Relaxed surfaces of CrGa4 (Im-3m)

Miller indices refer to the conventional cell with roughly a = 5.6 Å. A slab's termination, or an adsorbate's site, needn't be the most stable one. Unless it was free, the lattice is the bulk crystal's, which may come from another functional.

A (110) slab (8 Cr and 32 Ga atoms), relaxed in r2SCAN:
40
Lattice="5.6005 0 0 0 7.9203 0 0 0 30.1206" pbc="T T F"
Ga 1.219 0 7.346
Ga 4.382 0 7.346
Cr 2.8 0 9.061
Ga 1.436 2.056 9.107
Ga 4.165 2.056 9.107
Ga 1.436 5.865 9.107
Ga 4.165 5.865 9.107
Cr 0 3.96 9.224
Ga 1.399 0 11.075
Ga 4.201 0 11.075
Ga 1.395 3.96 11.126
Ga 4.206 3.96 11.126
Cr 0 0 13.059
Ga 1.402 1.98 13.083
Ga 4.199 1.98 13.083
Cr 2.8 3.96 13.102
Ga 1.402 5.94 13.083
Ga 4.199 5.94 13.083
Ga 1.397 0 15.051
Ga 4.204 0 15.051
Ga 1.397 3.96 15.07
Ga 4.204 3.96 15.07
Cr 2.8 0 17.019
Ga 1.402 1.98 17.038
Ga 4.199 1.98 17.038
Ga 1.402 5.94 17.038
Ga 4.199 5.94 17.038
Cr 0 3.96 17.062
Ga 1.395 0 18.995
Ga 4.206 0 18.995
Ga 1.399 3.96 19.045
Ga 4.201 3.96 19.045
Cr 0 0 20.897
Ga 1.436 1.905 21.013
Ga 4.165 1.905 21.013
Ga 1.436 6.016 21.013
Ga 4.165 6.016 21.013
Cr 2.8 3.96 21.06
Ga 1.219 3.96 22.774
Ga 4.382 3.96 22.774

A (110) slab (4 Cr and 16 Ga atoms), relaxed in r2SCAN with the first 10 atoms held:
20
Lattice="4.8502 0 0 -1.6167 4.5728 0 0 0 28.1406" pbc="T T F"
Ga 0.808 1.143 11.1
Ga 2.425 3.43 11.1
Cr 0 0 13.08
Ga 2.425 0 13.08
Ga -0.808 2.286 13.08
Ga 0.808 1.143 15.06
Ga 2.425 3.43 15.06
Ga 2.425 0 17.04
Ga -0.808 2.286 17.04
Cr 1.617 2.286 17.04
Ga 0.712 1.007 7.318
Ga 2.521 3.566 7.318
Cr 1.617 2.286 9.066
Ga 2.425 0 9.17
Ga -0.808 2.286 9.17
Ga 0.809 1.144 19.042
Ga 2.425 3.429 19.042
Cr 0 0 20.968
Ga 2.425 0 20.973
Ga -0.808 2.286 20.973

A (211) slab (6 Cr and 24 Ga atoms), relaxed in r2SCAN with the first 10 atoms held:
30
Lattice="4.8502 0 0 0 7.9203 0 0 0 26.8552" pbc="T T F"
Ga 2.425 1.98 11.713
Ga 2.425 5.94 11.713
Ga 0.808 0 12.856
Ga 0.808 3.96 12.856
Cr 3.233 3.96 12.856
Ga 4.042 1.98 13.999
Ga 4.042 5.94 13.999
Cr 0 0 15.142
Ga 2.425 0 15.142
Ga 2.425 3.96 15.142
Ga 3.823 1.994 7.379
Ga 3.822 5.921 7.375
Cr 4.807 3.959 8.325
Ga 2.545 7.917 8.277
Ga 2.386 3.958 8.358
Ga 0.847 1.956 9.372
Ga 0.847 5.963 9.371
Ga 4.059 0 10.597
Ga 4.051 3.96 10.573
Cr 1.631 7.919 10.562
Ga 0.801 5.915 16.23
Ga 0.811 1.975 16.314
Ga 4.127 0.03 17.424
Ga 3.986 3.804 17.451
Cr 1.564 3.96 17.464
Ga 2.545 5.892 18.533
Ga 2.486 1.901 18.616
Ga 0.16 5.521 19.198
Cr 3.473 7.736 19.667
Ga 0.999 0.085 19.821

A (321) slab (14 Cr and 56 Ga atoms), relaxed in r2SCAN:
70
Lattice="9.7004 0 0 3.2335 12.0985 0 0 0 24.7576" pbc="T T F"
Ga 2.762 6.677 7.563
Ga 4.24 8.704 7.719
Ga 9.05 8.765 7.825
Cr 6.609 8.549 7.869
Cr 11.482 8.867 7.94
Ga 7.169 2.631 7.983
Ga 3.29 11.087 8.089
Ga 2.627 2.58 8.172
Ga 10.324 11.015 8.434
Ga 5.888 10.741 8.51
Ga 3.87 4.728 8.633
Ga 8.696 4.501 8.774
Cr 1.589 0.741 9.341
Ga 4.078 0.711 9.305
Ga 5.623 6.909 9.342
Ga 10.466 6.994 9.291
Ga 8.848 1.031 9.399
Cr 6.459 0.95 9.474
Ga 0.83 2.968 10.13
Ga 5.563 3.051 10.144
Ga 7.308 9.019 10.078
Ga 2.438 9.102 10.189
Cr 9.699 5.185 10.822
Ga 2.409 5.224 10.883
Cr 4.831 5.215 10.902
Ga 7.246 5.231 10.949
Ga 8.933 11.242 10.873
Ga 4.064 11.213 10.953
Ga 2.471 1.244 11.57
Ga 4.048 7.372 11.646
Ga 8.917 7.353 11.598
Ga 7.257 1.299 11.671
Cr 8.086 9.5 12.326
Ga 4.042 3.457 12.379
Ga 8.892 3.457 12.379
Cr 3.231 9.512 12.432
Ga 5.659 9.506 12.379
Ga 10.509 9.506 12.379
Ga 10.527 5.614 13.087
Ga 7.269 11.64 13.111
Ga 5.613 5.67 13.188
Ga 12.1 11.659 13.16
Ga 0.837 1.682 13.809
Ga 7.253 7.799 13.805
Cr 3.252 1.698 13.855
Ga 5.674 1.689 13.875
Cr 8.085 1.729 13.936
Ga 2.384 7.77 13.885
Ga 2.52 3.863 14.613
Ga 7.254 3.945 14.628
Ga 8.879 9.91 14.569
Ga 4.009 9.992 14.679
Cr 1.625 5.964 15.284
Ga 2.46 0.005 15.415
Ga 8.936 5.882 15.359
Cr 6.495 6.172 15.416
Ga 4.005 6.203 15.453
Ga 10.552 12.018 15.466
Ga 9.088 2.412 15.983
Ga 4.214 2.186 16.125
Ga 5.429 8.271 16.248
Ga 10.694 7.997 16.323
Ga 5.456 4.333 16.586
Ga 8.027 7.925 16.669
Ga 10.616 4.282 16.774
Cr 9.535 10.145 16.817
Ga 11.968 10.247 16.933
Cr 4.708 10.463 16.889
Ga 7.077 10.308 17.038
Ga 5.322 0.236 17.194

A (111) slab (14 Cr and 56 Ga atoms), relaxed in r2SCAN:
70
Lattice="7.9203 0 0 0 13.7184 0 0 0 25.5971" pbc="T T F"
Cr 7.568 13.599 7.402
Ga 5.457 12.396 7.597
Ga 0.158 2.251 7.811
Ga 1.883 12.702 7.827
Ga 6.106 5.637 8.061
Ga 3.761 9.219 8.107
Ga 7.677 11.172 8.299
Ga 5.64 1.185 8.382
Cr 0.225 4.619 8.742
Cr 3.709 11.44 8.866
Ga 4.277 6.982 9.029
Ga 2.241 3.206 9.229
Ga 7.863 7.134 9.256
Ga 6.091 3.473 9.496
Ga 1.824 10.29 9.576
Ga 3.726 13.65 9.619
Ga 7.898 0.005 9.704
Ga 5.638 10.335 9.685
Ga 2.148 5.819 9.782
Cr 4.107 2.19 10.323
Cr 7.723 9.294 10.34
Ga 5.811 8 11.017
Ga 0.032 4.51 11.087
Ga 4.102 4.465 11.062
Ga 1.993 1.175 11.205
Ga 1.808 8.172 11.161
Ga 5.949 1.066 11.307
Ga 3.808 11.475 11.296
Ga 7.807 11.477 11.321
Cr 3.811 6.828 11.746
Cr 7.904 13.716 12.093
Ga 5.887 5.729 12.609
Ga 1.927 5.672 12.699
Ga 0.021 2.275 12.775
Ga 3.992 2.275 12.775
Ga 3.853 9.134 12.775
Ga 7.682 9.134 12.775
Ga 5.887 12.539 12.941
Ga 1.927 12.596 12.851
Cr 7.904 4.552 13.457
Cr 3.811 11.44 13.804
Ga 5.949 3.484 14.243
Ga 7.807 6.791 14.229
Ga 1.993 3.375 14.345
Ga 3.808 6.793 14.254
Ga 1.808 10.096 14.389
Ga 0.032 0.039 14.463
Ga 4.102 0.085 14.488
Ga 5.811 10.268 14.533
Cr 4.107 2.36 15.227
Cr 7.723 8.974 15.21
Ga 7.898 4.545 15.846
Ga 2.148 12.449 15.768
Ga 3.726 4.618 15.931
Ga 5.638 7.933 15.865
Ga 1.824 7.978 15.974
Ga 6.091 1.077 16.054
Ga 2.241 1.343 16.321
Ga 7.863 11.134 16.294
Ga 4.277 11.286 16.52
Cr 3.709 6.828 16.684
Cr 0.225 13.649 16.808
Ga 5.64 3.365 17.168
Ga 7.677 7.096 17.251
Ga 3.761 9.049 17.443
Ga 6.106 12.631 17.489
Ga 0.158 2.298 17.739
Ga 1.883 5.567 17.723
Ga 5.457 5.872 17.953
Cr 7.568 4.669 18.148

A (310) slab (6 Cr and 24 Ga atoms), relaxed in r2SCAN:
30
Lattice="5.6005 0 0 -2.8003 8.8552 0 0 0 24.9062" pbc="T T F"
Ga -0.096 0.808 8.072
Ga 1.508 2.801 8.059
Ga 3.907 2.8 8.058
Cr 2.706 7.222 8.138
Ga -1.486 5.4 8.839
Ga 1.298 5.401 8.842
Cr -0.093 3.524 9.71
Ga -1.458 8 9.841
Ga 1.27 8.001 9.841
Ga 1.32 1.783 10.732
Ga 4.095 1.783 10.733
Ga 1.301 4.461 11.482
Ga 4.111 4.463 11.48
Cr 2.706 0.023 11.643
Ga -1.495 7.085 12.453
Ga 1.305 7.084 12.453
Cr 2.706 5.29 13.263
Ga 1.302 0.852 13.425
Ga 4.111 0.851 13.426
Ga 1.321 3.53 14.175
Ga 4.095 3.531 14.172
Ga -1.53 6.167 15.066
Ga 1.342 6.168 15.065
Cr -0.093 1.789 15.196
Ga -1.501 8.768 16.064
Ga 1.315 8.768 16.067
Ga 1.507 2.511 16.849
Ga 3.906 2.513 16.846
Ga -0.094 4.505 16.834
Cr -0.095 6.946 16.768

A (411) slab (16 Cr and 64 Ga atoms), relaxed in r2SCAN with the first 24 atoms held:
80
Lattice="9.2874 0 0 -2.5329 14.3284 0 0 0 24.8404" pbc="T T F"
Ga 5.488 1.791 11.1
Ga 7.177 5.373 11.1
Ga -0.422 8.955 11.1
Ga 1.266 12.537 11.1
Cr 3.377 2.786 11.76
Ga 8.021 2.786 11.76
Ga 0.422 6.368 11.76
Ga 2.111 9.95 11.76
Cr 6.754 9.95 11.76
Ga 3.799 13.532 11.76
Ga 8.865 0.199 12.42
Ga 1.266 3.781 12.42
Ga 2.955 7.363 12.42
Ga 4.644 10.945 12.42
Ga 2.111 1.194 13.08
Cr -0.844 4.776 13.08
Ga 3.799 4.776 13.08
Ga 5.488 8.358 13.08
Ga -2.111 11.94 13.08
Cr 2.533 11.94 13.08
Ga 4.644 2.189 13.74
Ga 6.332 5.771 13.74
Ga -1.266 9.353 13.74
Ga 0.422 12.935 13.74
Ga 6.696 9.965 7.15
Ga 7.485 7.453 7.849
Ga -0.105 10.929 7.836
Cr 4.505 10.986 7.838
Ga 6.975 12.386 7.811
Cr 0.765 4.007 7.882
Ga 4.973 8.253 7.894
Ga 3.926 0.291 7.953
Ga 0.407 8.526 8.43
Ga 2.238 12.05 8.415
Ga 7.932 4.926 8.469
Ga 6.159 1.189 8.586
Ga 2.914 9.514 9.02
Ga 4.706 13.096 9.028
Ga 8.784 2.431 9.103
Ga 1.129 5.975 9.144
Cr 5.89 6.084 9.123
Cr -0.001 13.068 9.066
Ga -2.077 14.229 9.72
Ga 2.067 3.386 9.775
Ga 3.685 6.846 9.762
Ga 5.522 10.517 9.861
Ga 2.922 0.772 10.432
Cr 7.592 0.799 10.421
Ga 4.648 4.385 10.396
Ga 6.37 7.943 10.504
Cr 1.662 7.961 10.455
Ga -1.225 11.499 10.475
Ga 7.128 3.24 14.387
Ga -0.457 6.75 14.358
Cr 4.228 6.796 14.385
Ga 1.293 10.307 14.439
Cr -1.675 13.928 14.424
Ga 2.992 13.942 14.426
Ga 0.419 4.176 15.023
Ga 2.148 7.834 15.032
Ga 3.839 11.39 15.049
Ga 8.037 0.554 15.158
Ga 4.57 8.864 15.628
Cr 5.914 1.631 15.709
Ga 6.427 12.268 15.744
Ga 1.363 1.583 15.803
Ga 3.039 5.228 15.773
Cr -0.021 8.642 15.772
Ga 5.591 6.474 16.257
Ga 3.887 2.832 16.38
Ga 7.066 9.526 16.406
Ga -0.281 13.297 16.388
Ga 4.341 0.263 16.836
Ga 0.022 10.841 16.77
Cr 1.611 3.729 16.996
Cr 5.088 10.729 16.963
Ga 7.57 2.63 17.064
Ga 1.087 6.576 17.059
Ga 7.837 6.995 17.053
Ga -0.421 4.719 17.82

A (211) slab (12 Cr and 48 Ga atoms), relaxed in r2SCAN:
60
Lattice="4.8502 0 0 0 15.8406 0 0 0 27.9984" pbc="T T F"
Ga 2.203 15.733 7.072
Cr 4.572 0.227 7.195
Ga 3.119 2.385 7.629
Ga 0.568 13.981 8.207
Ga 0.74 2.029 8.313
Ga 0.755 5.938 8.556
Ga 0.358 10.007 8.682
Cr 1.753 3.93 9.419
Ga 4.206 7.87 9.384
Cr 1.465 12.003 9.426
Ga 3.945 0.021 9.463
Ga 4.161 3.983 9.471
Ga 3.912 12.13 9.491
Ga 2.589 5.951 10.511
Ga 2.463 9.963 10.453
Ga 2.282 13.978 10.538
Ga 2.426 2.002 10.666
Ga 0.872 4.01 11.712
Ga 0.845 7.969 11.709
Cr 3.262 7.971 11.68
Ga 0.779 11.929 11.705
Ga 0.768 0.044 11.76
Cr 3.202 0.034 11.754
Ga 4.034 9.948 12.84
Ga 4.042 2.027 12.877
Ga 4.046 5.996 12.855
Ga 4.009 13.879 12.859
Ga 2.425 0.025 13.999
Cr 0 4.022 13.999
Ga 2.425 4.022 13.999
Ga 2.425 7.975 13.999
Cr 0 11.906 13.999
Ga 2.425 11.9 13.999
Ga 0.808 2.027 15.122
Ga 0.804 5.996 15.144
Ga 0.841 13.879 15.139
Ga 0.817 9.948 15.158
Cr 1.648 0.034 16.245
Ga 4.083 0.044 16.239
Ga 3.978 4.01 16.287
Cr 1.588 7.971 16.318
Ga 4.005 7.969 16.289
Ga 4.071 11.929 16.293
Ga 2.425 2.002 17.333
Ga 2.262 5.951 17.487
Ga 2.387 9.963 17.545
Ga 2.569 13.978 17.46
Ga 0.905 0.021 18.535
Ga 0.69 3.983 18.527
Ga 0.938 12.13 18.508
Cr 3.097 3.93 18.579
Ga 0.644 7.87 18.614
Cr 3.385 12.003 18.573
Ga 4.492 10.007 19.316
Ga 4.096 5.938 19.443
Ga 4.11 2.029 19.685
Ga 4.282 13.981 19.791
Ga 1.731 2.385 20.369
Cr 0.279 0.227 20.803
Ga 2.647 15.733 20.926
